Relaxed structures from a DFT study of Au on Si's site in Si (Fd-3m)

They can include metastable forms and reference structures, such as a clean host or a free molecule. Learned potentials proposed many of the starting structures, and made any amorphous part.

A periodic cell (AuSi255, charge -1), relaxed in HSE06:
256
Lattice="-10.8781 10.8781 10.8781 10.8781 -10.8781 10.8781 10.8781 10.8781 -10.8781" pbc="T T T"
Si 12.222 9.505 -6.808
Si 9.498 12.24 -6.819
Si 8.155 8.132 -5.452
Si 10.847 10.872 -5.47
Si 13.593 8.157 -5.446
Si 4.069 4.076 -4.068
Si 9.521 4.079 -4.066
Si 14.963 4.087 -4.072
Si 6.794 6.782 -4.083
Si 12.235 6.798 -4.082
Si 4.085 9.51 -4.087
Si 9.508 9.505 -4.095
Si 6.798 12.238 -4.09
Si 5.435 2.718 -2.711
Si 10.889 2.722 -2.708
Si 16.322 2.727 -2.709
Si 2.715 5.441 -2.712
Si 8.159 5.438 -2.712
Si 13.602 5.452 -2.714
Si 5.441 8.151 -2.724
Si 10.871 8.157 -2.724
Si 2.73 10.876 -2.73
Si 8.155 10.873 -2.731
Si 5.442 13.603 -2.731
Si 2.726 16.319 -2.724
Si 4.069 1.363 -1.353
Si 9.528 1.357 -1.353
Si 6.799 4.076 -1.355
Si 12.245 4.087 -1.353
Si 4.081 6.797 -1.357
Si 9.515 6.8 -1.357
Si 1.372 9.519 -1.362
Si 6.798 9.516 -1.365
Si 12.226 9.522 -1.369
Si 4.085 12.241 -1.369
Si 9.512 12.235 -1.369
Si 1.371 14.954 -1.369
Si 1.352 20.389 -1.353
Si 14.977 1.362 -1.34
Si 20.376 1.358 -1.34
Si 5.434 0.002 0.002
Si 10.89 -0.005 0.004
Si 16.326 -0.01 0.009
Si 21.746 -0.008 0.006
Si 2.707 2.725 0.004
Si 8.163 2.718 0.002
Si 13.607 2.727 0.006
Si 5.439 5.437 0.002
Si 10.882 5.447 0.003
Si 2.726 8.16 0
Si 8.156 8.161 0.001
Si 0.017 10.881 -0.009
Si 5.441 10.88 -0.005
Si 10.87 10.88 -0.004
Si 2.727 13.596 -0.004
Si 8.156 13.596 -0.005
Si -0.005 16.288 0.005
Si 2.715 19.029 0.003
Si 9.523 -1.362 1.361
Si 1.348 1.36 1.36
Si 6.798 1.36 1.36
Si 12.248 1.36 1.36
Si 17.677 1.36 1.36
Si 4.074 4.081 1.361
Si 9.523 4.081 1.359
Si 14.965 4.097 1.359
Si 1.356 6.815 1.365
Si 6.798 6.799 1.36
Si 12.241 6.815 1.355
Si 4.083 9.522 1.359
Si 9.514 9.522 1.361
Si -1.372 9.594 1.393
Si 1.371 12.238 1.36
Si 6.798 12.238 1.36
Si 4.083 14.954 1.361
Si 1.356 17.661 1.355
Si 5.439 -2.717 2.718
Si 2.707 -0.005 2.716
Si 8.163 0.002 2.717
Si 13.607 -0.008 2.714
Si 19.027 -0.01 2.71
Si -0.01 2.727 2.714
Si 5.434 2.718 2.717
Si 10.89 2.725 2.716
Si 16.326 2.73 2.71
Si 2.714 5.447 2.717
Si 8.158 5.437 2.718
Si 13.611 5.466 2.716
Si -0.005 8.188 2.715
Si 5.441 8.161 2.719
Si 10.871 8.159 2.72
Si 2.727 10.88 2.724
Si 8.156 10.88 2.725
Si 0.018 13.595 2.729
Si 5.441 13.596 2.725
Si 2.726 16.316 2.72
Si -0.014 19.01 2.716
Si -2.631 11.012 2.81
Si 4.081 -4.078 4.077
Si 6.799 -1.356 4.075
Si 12.245 -1.368 4.073
Si 17.676 -1.378 4.072
Si 4.069 1.357 4.073
Si 9.528 1.363 4.073
Si 14.977 1.358 4.06
Si 1.352 4.087 4.073
Si 6.798 4.076 4.075
Si 12.253 4.092 4.07
Si -1.361 6.825 4.078
Si 4.081 6.8 4.077
Si 9.516 6.797 4.077
Si 1.371 9.522 4.089
Si 6.799 9.516 4.085
Si 12.225 9.519 4.082
Si -4.047 9.594 4.068
Si 4.085 12.235 4.089
Si 9.512 12.241 4.089
Si 1.372 14.957 4.082
Si -1.379 17.63 4.061
Si -1.264 12.251 4.176
Si 5.442 -5.431 5.444
Si 10.871 -5.437 5.443
Si 8.159 -2.719 5.432
Si 13.602 -2.732 5.434
Si 5.435 0.002 5.431
Si 10.889 -0.002 5.428
Si 16.322 -0.008 5.429
Si -2.725 2.727 5.429
Si 2.708 2.722 5.428
Si 8.162 2.718 5.431
Si 13.628 2.725 5.408
Si 5.438 5.438 5.432
Si 10.882 5.441 5.432
Si -0.005 5.452 5.434
Si -2.724 8.188 5.435
Si 2.726 8.157 5.443
Si 8.155 8.151 5.444
Si -5.435 16.287 5.434
Si 0 16.308 5.44
Si -5.449 10.881 5.457
Si 0.063 10.875 5.503
Si 5.442 10.873 5.451
Si 10.867 10.876 5.45
Si -2.71 13.595 5.457
Si 2.73 13.6 5.45
Si 9.508 -6.786 6.814
Si 6.794 -4.063 6.803
Si 12.235 -4.079 6.802
Si 4.069 -1.357 6.788
Si 9.52 -1.359 6.786
Si 1.315 1.362 6.754
Si 6.798 1.36 6.787
Si 12.282 1.358 6.754
Si -1.366 4.087 6.791
Si 4.076 4.079 6.786
Si 9.528 4.076 6.788
Si 14.967 4.092 6.784
Si -4.075 6.815 6.795
Si 1.362 6.798 6.802
Si 6.803 6.782 6.803
Si 12.24 6.799 6.796
Si -6.802 9.519 6.812
Si -1.35 9.522 6.81
Si 4.089 9.505 6.814
Si 9.512 9.51 6.807
Si -4.08 12.238 6.811
Si 1.404 12.24 6.844
Si 6.798 12.238 6.81
Si 2.656 -0.003 8.095
Si 8.168 0.003 8.141
Si -0.012 2.722 8.148
Si 5.429 2.717 8.141
Si 10.941 2.722 8.095
Si 10.847 -8.153 8.19
Si 8.155 -5.412 8.172
Si 5.443 -2.69 8.164
Si 10.878 -2.71 8.158
Si -2.723 5.447 8.154
Si 2.719 5.43 8.158
Si 8.154 5.41 8.164
Si 5.442 8.132 8.172
Si 10.873 8.146 8.164
Si -5.44 8.159 8.166
Si 0.004 8.157 8.166
Si -8.17 10.876 8.17
Si -2.716 10.88 8.167
Si 2.75 10.872 8.19
Si 8.153 10.87 8.169
Si 9.614 1.347 9.423
Si 3.983 1.373 9.422
Si 6.798 -6.781 9.526
Si 12.222 -6.786 9.528
Si 4.08 -4.053 9.52
Si 9.499 -4.032 9.537
Si 6.766 -1.284 9.531
Si 6.831 4.004 9.53
Si -4.079 4.081 9.513
Si 1.346 4.079 9.516
Si -6.797 6.797 9.521
Si -1.362 6.8 9.521
Si 4.098 6.752 9.537
Si 9.517 6.773 9.52
Si -4.08 9.522 9.523
Si 1.375 9.505 9.528
Si 6.799 9.5 9.526
Si 5.349 0.134 10.789
Si 8.247 2.587 10.789
Si 8.149 -8.149 10.887
Si 5.442 -5.41 10.882
Si 10.864 -5.412 10.882
Si 2.724 -2.69 10.883
Si 8.142 -2.642 10.895
Si 2.701 2.717 10.869
Si -5.438 5.437 10.879
Si -0.007 5.438 10.878
Si 5.455 5.362 10.895
Si 2.733 8.132 10.882
Si 8.155 8.13 10.882
Si -2.721 8.161 10.88
Si 9.511 -6.781 12.239
Si 6.798 -4.036 12.238
Si 4.091 -1.284 12.206
Si 1.347 1.36 12.238
Au 6.799 1.359 12.238
Si 9.506 4.004 12.205
Si -1.365 4.076 12.237
Si -4.08 6.799 12.238
Si 1.363 6.782 12.243
Si 6.798 6.756 12.238
Si -6.805 9.516 12.237
Si 4.086 9.5 12.239
Si 9.51 9.5 12.237
Si 4.091 4.004 12.27
Si 8.155 -5.41 13.594
Si 5.455 -2.642 13.582
Si 2.701 0.003 13.607
Si -0.008 2.718 13.602
Si -2.722 5.437 13.597
Si 2.724 5.409 13.593
Si 8.142 5.362 13.581
Si 5.442 8.13 13.594
Si 0.004 8.151 13.595
Si 5.35 2.586 13.686
Si 4.098 -4.032 14.939
Si 6.766 4.004 14.946
Si 6.799 -6.781 14.95
Si -4.08 4.081 14.963
Si 1.348 4.076 14.967
Si -1.363 6.797 14.955
Si 4.08 6.773 14.956
Si 3.983 1.347 15.053
Si 5.442 -5.412 16.304
Si 2.719 -2.711 16.318
Si -2.723 2.725 16.33
Si 2.656 2.722 16.381
Si 1.315 1.358 17.722

A periodic cell (AuSi255, charge +1), relaxed in DD-r2SCAN (8.5% exact exchange):
256
Lattice="-10.8755 10.8755 10.8755 10.8755 -10.8755 10.8755 10.8755 10.8755 -10.8755" pbc="T T T"
Si 9.525 9.523 -9.515
Si 10.881 8.16 -8.157
Si 8.169 10.889 -8.159
Si 6.806 9.523 -6.807
Si 8.168 8.161 -5.453
Si 10.875 5.436 -5.436
Si 9.514 4.077 -4.076
Si 6.811 6.791 -4.106
Si 12.234 6.797 -4.078
Si 9.514 9.517 -4.08
Si 6.795 12.233 -4.079
Si 4.079 14.953 -4.08
Si 5.456 8.163 -2.765
Si 10.871 2.731 -2.704
Si 16.318 2.722 -2.718
Si 8.149 5.439 -2.72
Si 13.595 5.438 -2.721
Si 10.874 8.157 -2.721
Si 8.151 10.872 -2.718
Si 5.434 13.589 -2.718
Si 4.071 1.375 -1.359
Si 6.781 4.085 -1.359
Si 12.236 4.088 -1.353
Si 4.099 6.777 -1.435
Si 9.511 6.798 -1.363
Si 6.786 9.504 -1.364
Si 12.233 9.507 -1.353
Si 4.066 12.225 -1.364
Si 4.069 17.671 -1.353
Si 9.509 1.369 -1.349
Si 14.962 1.373 -1.347
Si 9.507 12.221 -1.347
Si 6.783 14.945 -1.347
Si 2.689 8.127 -0.169
Si 0.004 0.007 -0.002
Si 5.424 0.013 0.003
Si 10.87 0.01 0.008
Si 16.335 0.023 0.004
Si 2.703 2.741 0
Si 8.143 2.732 0.003
Si 13.597 2.73 0.006
Si 10.871 5.444 0.001
Si 5.415 5.453 0
Si 8.149 8.152 -0.002
Si 13.598 8.15 0.001
Si 5.393 10.832 -0.008
Si 0.015 10.854 0
Si 10.872 10.864 0.006
Si 2.714 13.587 -0.002
Si 8.133 13.572 0.004
Si 0.006 16.31 0.001
Si 5.426 16.31 0.006
Si 2.712 19.036 0.001
Si 4.069 -1.353 1.358
Si 9.501 -1.345 1.36
Si 14.968 -1.345 1.36
Si 1.359 1.369 1.36
Si 6.764 1.392 1.359
Si 12.234 1.37 1.36
Si 17.705 1.392 1.36
Si 9.509 4.087 1.358
Si 14.96 4.087 1.361
Si -1.283 4.156 1.352
Si 4.001 4.156 1.367
Au 1.359 6.797 1.36
Si 6.787 6.797 1.36
Si 12.234 6.797 1.36
Si -1.283 9.439 1.367
Si 4.001 9.439 1.352
Si 9.509 9.507 1.361
Si 1.359 12.225 1.36
Si 6.764 12.202 1.36
Si -1.351 14.947 1.358
Si 4.069 14.947 1.361
Si 1.359 17.673 1.36
Si 10.868 -2.712 2.711
Si 16.323 -2.714 2.712
Si 2.714 0.007 2.721
Si 8.133 0.023 2.715
Si 13.599 0.01 2.712
Si 0.015 2.741 2.719
Si 10.872 2.73 2.714
Si 16.326 2.732 2.716
Si 5.393 2.763 2.728
Si 8.149 5.442 2.721
Si 13.598 5.444 2.719
Si -2.698 5.453 2.719
Si 5.415 8.141 2.719
Si 10.871 8.15 2.719
Si -2.676 10.832 2.728
Si 2.703 10.854 2.719
Si 8.143 10.862 2.716
Si 0.004 13.587 2.721
Si 5.424 13.581 2.716
Si -2.708 16.31 2.714
Si 2.712 16.31 2.719
Si 2.689 5.467 2.888
Si 0.029 8.127 2.888
Si 1.36 -1.355 4.082
Si 6.783 -1.351 4.066
Si 12.234 -1.352 4.062
Si -1.353 1.375 4.078
Si 4.066 1.37 4.084
Si 9.507 1.373 4.066
Si 14.96 1.369 4.069
Si -4.063 4.085 4.078
Si 6.786 4.09 4.084
Si 12.233 4.088 4.072
Si 9.511 6.796 4.082
Si -4.068 9.504 4.084
Si 6.781 9.509 4.078
Si 12.236 9.507 4.072
Si -1.348 12.225 4.084
Si 4.071 12.219 4.078
Si 9.509 12.226 4.069
Si -4.065 14.945 4.066
Si 1.358 14.95 4.082
Si 6.787 14.947 4.069
Si -1.351 17.671 4.072
Si 4.069 17.675 4.072
Si 1.338 4.057 4.155
Si -1.382 6.777 4.155
Si 4.099 6.818 4.155
Si 1.379 9.538 4.155
Si 2.718 -2.718 5.44
Si 8.144 -2.716 5.413
Si 13.597 -2.716 5.411
Si 0.001 0.007 5.44
Si 5.434 0.005 5.438
Si 10.872 0.012 5.413
Si 16.32 0.007 5.422
Si -2.716 2.722 5.444
Si 8.151 2.722 5.438
Si 13.598 2.731 5.423
Si -5.432 5.439 5.44
Si 10.874 5.438 5.44
Si 8.149 8.155 5.44
Si -5.433 10.872 5.438
Si 5.434 10.872 5.444
Si 10.871 10.864 5.423
Si -2.716 13.589 5.438
Si 2.717 13.588 5.44
Si 8.149 13.588 5.422
Si 5.426 16.309 5.423
Si 2.725 2.7 5.484
Si -0.011 5.427 5.503
Si 5.456 5.431 5.484
Si -2.738 8.163 5.484
Si 2.729 8.168 5.503
Si -0.007 10.894 5.484
Si 6.782 -4.072 6.77
Si 12.234 -4.078 6.758
Si 4.079 -1.358 6.8
Si 14.956 -1.357 6.77
Si 9.501 -1.345 6.757
Si 1.353 1.345 6.825
Si 6.795 1.361 6.798
Si 12.228 1.374 6.77
Si -1.375 4.064 6.838
Si 4.08 4.076 6.825
Si 9.514 4.077 6.8
Si -4.093 6.791 6.825
Si 1.359 6.797 6.836
Si 6.811 6.803 6.825
Si 12.234 6.797 6.797
Si -6.797 9.517 6.8
Si -1.362 9.518 6.825
Si 4.092 9.531 6.838
Si 9.514 9.517 6.795
Si -4.077 12.233 6.798
Si 1.365 12.25 6.825
Si 6.798 12.237 6.797
Si 4.079 14.952 6.795
Si 8.137 -5.444 8.111
Si 13.605 -5.449 8.092
Si 10.864 -2.708 8.092
Si 13.6 0.019 8.111
Si 5.444 -2.72 8.155
Si 2.723 -0.012 8.172
Si 8.16 -0.003 8.151
Si -0.004 2.707 8.182
Si 5.444 2.712 8.172
Si 10.876 2.712 8.155
Si -2.731 5.434 8.182
Si 2.722 5.435 8.184
Si 8.168 5.433 8.172
Si 13.594 5.436 8.155
Si -5.45 8.161 8.172
Si -0.004 8.16 8.184
Si 5.449 8.16 8.182
Si 10.875 8.158 8.155
Si -2.726 10.882 8.172
Si 2.722 10.887 8.182
Si 8.159 10.881 8.157
Si -5.442 13.598 8.151
Si 12.255 -6.819 9.44
Si 9.494 -4.058 9.44
Si 12.214 -1.338 9.44
Si 9.527 -9.506 9.511
Si 6.807 -6.785 9.511
Si 4.082 -4.079 9.513
Si 6.812 -1.366 9.517
Si 4.085 1.35 9.526
Si 9.523 1.344 9.517
Si 1.358 4.071 9.533
Si 6.806 4.071 9.526
Si 12.235 4.074 9.513
Si -1.368 6.797 9.533
Si 4.085 6.798 9.533
Si 9.525 6.799 9.523
Si -4.088 9.523 9.526
Si 1.359 9.524 9.533
Si 6.811 9.525 9.529
Si 10.905 -5.408 10.707
Si 8.2 -8.113 10.867
Si 5.444 -5.433 10.874
Si 8.178 -2.734 10.876
Si 5.45 -0.013 10.879
Si 2.723 2.709 10.883
Si 8.169 2.706 10.879
Si -0.008 5.431 10.884
Si 5.447 5.433 10.883
Si -2.73 8.162 10.883
Si 2.725 8.164 10.884
Si 8.167 8.16 10.881
Si 6.806 -4.078 12.235
Si 4.084 -1.369 12.234
Si 1.359 1.349 12.235
Si 6.829 1.327 12.235
Si -1.375 4.063 12.235
Si 4.093 4.063 12.235
Si -4.089 6.797 12.235
Si 1.359 6.797 12.235
Si 6.807 6.797 12.235
Si 5.444 -2.723 13.597
Si 2.721 -0.011 13.589
Si -0.006 2.709 13.587
Si 5.46 2.696 13.591
Si -2.73 5.433 13.587
Si 2.725 5.431 13.587
Si -5.449 8.16 13.589
Si 4.087 1.346 14.942
Si 1.359 4.071 14.937
Si -1.368 6.798 14.937
Si 4.085 6.797 14.937
Si 4.082 -4.078 14.958
Si 2.72 -2.719 16.316
Si 2.722 2.707 16.289
Si -0.004 5.435 16.286
Si 5.449 5.434 16.289
Si 1.365 1.345 17.645
Si -1.362 4.076 17.645
Si 4.092 4.064 17.633
Si 2.717 0.007 19.031
Si -0.007 2.7 18.986
Si 1.358 -1.355 20.388

A periodic cell (AuSi255, net moment 1 μB), relaxed in DD-r2SCAN (8.5% exact exchange):
256
Lattice="-10.8755 10.8755 10.8755 10.8755 -10.8755 10.8755 10.8755 10.8755 -10.8755" pbc="T T T"
Si 10.873 10.874 -10.875
Si 9.517 9.516 -9.512
Si 10.88 8.158 -8.154
Si 8.161 10.873 -8.147
Si 9.521 6.805 -6.79
Si 6.797 9.517 -6.789
Si 6.792 14.936 -6.779
Si 10.881 5.44 -5.435
Si 5.432 5.469 -5.406
Si 8.162 8.163 -5.429
Si 5.433 10.874 -5.431
Si 8.161 13.583 -5.426
Si 5.434 16.307 -5.43
Si 4.071 4.089 -4.069
Si 9.521 4.085 -4.07
Si 6.799 6.817 -4.058
Si 12.249 6.797 -4.078
Si 9.528 9.517 -4.073
Si 6.796 12.227 -4.071
Si 5.434 2.727 -2.714
Si 10.88 2.722 -2.717
Si 8.162 5.446 -2.712
Si 13.611 5.436 -2.724
Si 5.431 8.166 -2.709
Si 10.893 8.159 -2.716
Si 8.163 10.872 -2.715
Si 5.433 13.588 -2.717
Si 4.074 1.365 -1.359
Si 9.517 1.363 -1.359
Si 6.797 4.086 -1.358
Si 12.245 4.08 -1.361
Si 17.672 4.065 -1.362
Si 4.068 6.802 -1.357
Si 9.529 6.802 -1.358
Si 6.798 9.516 -1.359
Si 4.068 12.23 -1.361
Si 6.797 14.946 -1.36
Si 4.074 17.667 -1.359
Si 5.436 0.005 -0.002
Si 10.874 0 -0.001
Si 16.312 -0.002 0.005
Si 2.71 2.725 -0.001
Si 8.161 2.728 -0.002
Si 13.594 2.714 0.001
Si 19.029 2.711 0.002
Si 5.433 5.444 -0.002
Si 10.896 5.448 -0.001
Si 16.312 5.423 -0.003
Si 2.702 8.158 -0.001
Si 8.163 8.16 -0.003
Si 5.431 10.866 -0.009
Si 2.704 13.586 -0.004
Si 8.162 13.586 -0.006
Si -0.002 16.321 0.001
Si 5.434 16.305 -0.004
Si 12.272 6.812 1.345
Si 6.8 12.215 1.34
Si 14.95 -1.359 1.366
Si 1.356 1.36 1.358
Si 6.798 1.367 1.354
Si 12.232 1.358 1.36
Si 17.673 1.354 1.368
Si 4.071 4.085 1.356
Si 9.525 4.088 1.355
Si 14.953 4.07 1.362
Si 1.337 6.802 1.355
Si 6.796 6.805 1.352
Si 4.068 9.514 1.355
Si 9.529 9.515 1.355
Si 1.337 12.228 1.354
Si 4.071 14.943 1.351
Si -1.357 14.97 1.367
Si 1.36 17.676 1.357
Si 16.31 -2.715 2.728
Si 2.718 0.001 2.714
Si 8.153 0.002 2.711
Si 13.586 -0.001 2.725
Si -0.001 2.717 2.721
Si 5.434 2.725 2.712
Si 10.875 2.721 2.717
Si 16.31 2.712 2.725
Si -2.72 5.415 2.742
Si 2.707 5.442 2.715
Si 8.161 5.449 2.708
Si 13.6 5.438 2.719
Si -0.025 8.159 2.714
Si 5.433 8.158 2.713
Si 10.895 8.158 2.709
Si -2.725 10.893 2.745
Si 2.704 10.871 2.712
Si 8.162 10.869 2.711
Si -0.006 13.597 2.722
Si 5.433 13.563 2.687
Si -2.719 16.326 2.73
Si 2.715 16.308 2.71
Si 6.8 14.906 4.031
Si 14.947 -4.07 4.089
Si 1.369 -1.361 4.079
Si 6.796 -1.363 4.065
Si 12.22 -1.36 4.083
Si -1.35 1.355 4.088
Si 4.077 1.361 4.07
Si 9.508 1.362 4.073
Si 14.946 1.355 4.085
Si 1.358 4.077 4.08
Si 6.792 4.096 4.061
Si 12.234 4.079 4.077
Si -1.367 6.795 4.084
Si 4.071 6.801 4.072
Si 9.525 6.802 4.069
Si 14.953 6.795 4.088
Si -4.079 9.519 4.092
Si 1.344 9.516 4.074
Si 6.797 9.515 4.071
Si -1.356 12.242 4.096
Si 4.071 12.226 4.068
Si 9.521 12.227 4.072
Si -4.076 15.001 4.126
Si 1.359 14.953 4.078
Si 4.079 17.662 4.064
Si 2.734 -2.724 5.435
Si 8.151 -2.737 5.412
Si 13.579 -2.715 5.446
Si 0.02 -0.001 5.448
Si 5.436 -0.003 5.422
Si 10.85 -0.003 5.443
Si 2.725 2.718 5.438
Si 8.155 2.742 5.415
Si 13.582 2.714 5.442
Si -0.001 5.435 5.44
Si 5.434 5.445 5.432
Si 10.875 5.44 5.436
Si -2.722 8.154 5.447
Si 2.71 8.157 5.433
Si 8.161 8.158 5.429
Si -5.439 10.88 5.448
Si -0.001 10.876 5.446
Si 5.434 10.871 5.43
Si 2.715 13.585 5.433
Si 8.157 13.582 5.427
Si 5.429 16.243 5.367
Si -2.719 13.605 5.451
Si 6.808 -4.185 6.691
Si 12.212 -4.072 6.804
Si 4.126 -1.388 6.8
Si 9.465 -1.365 6.804
Si 14.943 -1.358 6.802
Si 1.396 1.344 6.813
Si 6.772 1.395 6.761
Si 12.213 1.355 6.802
Si -1.35 4.068 6.802
Si 4.077 4.086 6.796
Si 9.508 4.083 6.795
Si 14.946 4.071 6.802
Si -4.078 6.789 6.803
Si 1.356 6.799 6.797
Si 6.798 6.802 6.79
Si 12.232 6.797 6.799
Si -6.797 9.514 6.802
Si -1.362 9.516 6.803
Si 4.074 9.516 6.792
Si 9.517 9.516 6.794
Si -4.08 12.242 6.805
Si 1.36 12.232 6.801
Si 6.795 12.228 6.791
Si 4.079 14.94 6.787
Si 5.535 -2.834 8.039
Si 8.151 -5.462 8.139
Si 8.098 0.04 8.114
Si 13.579 -5.43 8.161
Si 10.84 -2.713 8.162
Si 2.778 -0.017 8.174
Si 13.578 -0.002 8.159
Si 0.02 2.708 8.158
Si 5.436 2.733 8.161
Si 10.849 2.712 8.159
Si -2.715 5.429 8.159
Si 2.719 5.442 8.156
Si 8.153 5.446 8.155
Si 13.585 5.432 8.158
Si -5.439 8.151 8.159
Si -0.002 8.156 8.159
Si 5.437 8.158 8.152
Si 10.873 8.158 8.157
Si -8.156 10.875 8.159
Si -2.721 10.878 8.16
Si 2.72 10.873 8.158
Si 8.154 10.873 8.154
Si 5.436 13.585 8.152
Si 12.219 -6.792 9.516
Si 4.127 -4.074 9.487
Si 9.464 -4.07 9.512
Si 1.387 -1.36 9.516
Au 6.687 -1.359 9.516
Si 12.211 -1.36 9.516
Si -1.347 1.354 9.515
Si 4.127 1.354 9.545
Si 9.464 1.35 9.521
Si 1.37 4.077 9.518
Si 6.796 4.091 9.52
Si 12.219 4.073 9.517
Si -1.359 6.793 9.516
Si 4.079 6.801 9.515
Si 9.513 6.802 9.516
Si -9.517 9.516 9.516
Si -4.081 9.516 9.516
Si 1.359 9.516 9.516
Si 6.795 9.516 9.516
Si 4.079 12.23 9.518
Si 9.513 12.23 9.517
Si 10.849 -5.432 10.873
Si 8.098 -2.759 10.919
Si 2.778 -2.702 10.859
Si 0.018 -0.003 10.873
Si 10.84 -0.006 10.87
Si 2.735 2.72 10.881
Si 8.151 2.743 10.893
Si 0.005 5.435 10.874
Si 5.436 5.447 10.881
Si -8.156 8.157 10.874
Si -2.721 8.153 10.873
Si 2.72 8.159 10.875
Si 8.154 8.159 10.879
Si 5.535 0.114 10.994
Si 9.508 -6.802 12.238
Si 9.465 -1.354 12.229
Si 4.126 -1.331 12.233
Si 1.373 1.359 12.236
Si -1.354 4.071 12.228
Si 4.079 4.092 12.246
Si -4.08 6.79 12.228
Si 1.36 6.8 12.232
Si 6.795 6.804 12.242
Si -6.797 9.517 12.231
Si -1.362 9.516 12.23
Si 6.772 -4.114 12.272
Si 6.808 1.465 12.342
Si 5.436 -2.716 13.611
Si 2.734 0.005 13.598
Si 0.006 2.716 13.592
Si -2.719 5.426 13.582
Si 2.715 5.447 13.6
Si -5.439 8.152 13.585
Si -0.001 8.156 13.586
Si 5.429 2.789 13.665
Si -1.356 6.789 14.937
Si 1.369 -1.358 14.954
Si 4.079 1.37 14.969
Si 1.359 4.079 14.955
Si 2.718 -2.72 16.319
Si 0.004 -0.002 16.311
Si 2.715 2.724 16.323
Si -0.006 5.435 16.311
Si 1.36 1.356 17.676
Si -1.357 4.062 17.666
Si -0.002 2.711 19.032
